Relaxed crystal structures

Rb3FeS3 (P21/c), relaxed in r2SCAN+rVV10:
{"group": "P2_1/c", "cell": {"a": 7.919, "b": 12.758, "c": 10.261, "beta": 127.06}, "sites": [["Rb", "4e", 0.1124, 0.1349, 0.4854], ["Rb", "4e", 0.1438, 0.0758, 0.8886], ["Rb", "4e", 0.3728, 0.6874, 0.578], ["Fe", "4e", 0.4381, 0.0557, 0.3491], ["S", "4e", 0.1509, 0.1602, 0.1961], ["S", "4e", 0.3602, 0.6095, 0.883], ["S", "4e", 0.3815, 0.553, 0.2555]]}

Rb3FeO3 (C2/m), relaxed in r2SCAN+rVV10:
{"group": "C2/m", "cell": {"a": 7.397, "b": 11.339, "c": 6.726, "beta": 104.15}, "sites": [["Rb", "4g", 0, 0.2654, 0], ["Rb", "4h", 0, 0.1874, 0.5], ["Rb", "4i", 0.6265, 0, 0.3474], ["Fe", "4i", 0.1631, 0, 0.1435], ["O", "8j", 0.2849, 0.1337, 0.2655], ["O", "4i", 0.0967, 0, 0.8455]]}

Fe(OH)3 (R-3), relaxed in r2SCAN+rVV10:
{"group": "R-3", "cell": {"a": 10.689, "c": 6.459}, "sites": [["Fe", "3b", 0, 0, 0.5], ["Fe", "9d", 0.5, 0, 0.5], ["O", "18f", 0.1616, 0.1471, 0.3215], ["O", "18f", 0.0495, 0.2729, 0.0928], ["H", "18f", 0.1148, 0.1859, 0.229], ["H", "18f", 0.0902, 0.361, 0.1791]]}

Fe(OH)3 (R-3), relaxed in HSE06:
{"group": "R-3", "cell": {"a": 10.752, "c": 6.505}, "sites": [["Fe", "3b", 0, 0, 0.5], ["Fe", "9d", 0.5, 0, 0.5], ["O", "18f", 0.1614, 0.1461, 0.3211], ["O", "18f", 0.0487, 0.2728, 0.091], ["H", "18f", 0.1152, 0.1843, 0.2301], ["H", "18f", 0.0891, 0.3591, 0.1769]]}

NaFeO2·H2O (P212121), relaxed in r2SCAN+rVV10:
{"group": "P2_12_12_1", "cell": {"a": 5.875, "b": 5.877, "c": 8.062}, "sites": [["Na", "4a", 0.2453, 0.3119, 0.4917], ["Fe", "4a", -0.0127, 0.2106, 0.8737], ["O", "4a", 0.1979, 0.3038, 0.0301], ["O", "4a", 0.9528, 0.4131, 0.6976], ["O", "4a", -0.0447, 0.3548, 0.3041], ["H", "4a", 0.8473, 0.477, 0.2821], ["H", "4a", 0.0346, 0.33, 0.196]]}

Ba3FeN3 (P63/m), relaxed in r2SCAN+rVV10:
{"group": "P6_3/m", "cell": {"a": 7.989, "c": 5.568}, "sites": [["Ba", "6h", 0.3627, 0.274, 0.25], ["Fe", "2c", "1/3", "2/3", 0.25], ["N", "6h", 0.1262, 0.4443, 0.25]]}

RbCu2FeS3 (Pmm2), relaxed in r2SCAN+rVV10:
{"group": "Pmm2", "cell": {"a": 3.838, "b": 3.772, "c": 9.338}, "sites": [["Rb", "1a", 0, 0, 0], ["S", "1d", 0.5, 0.5, 0.2271], ["Fe", "1c", 0.5, 0, 0.3559], ["S", "1a", 0, 0, 0.4913], ["Cu", "1b", 0, 0.5, 0.6457], ["Cu", "1c", 0.5, 0, 0.6544], ["S", "1d", 0.5, 0.5, 0.7879]]}
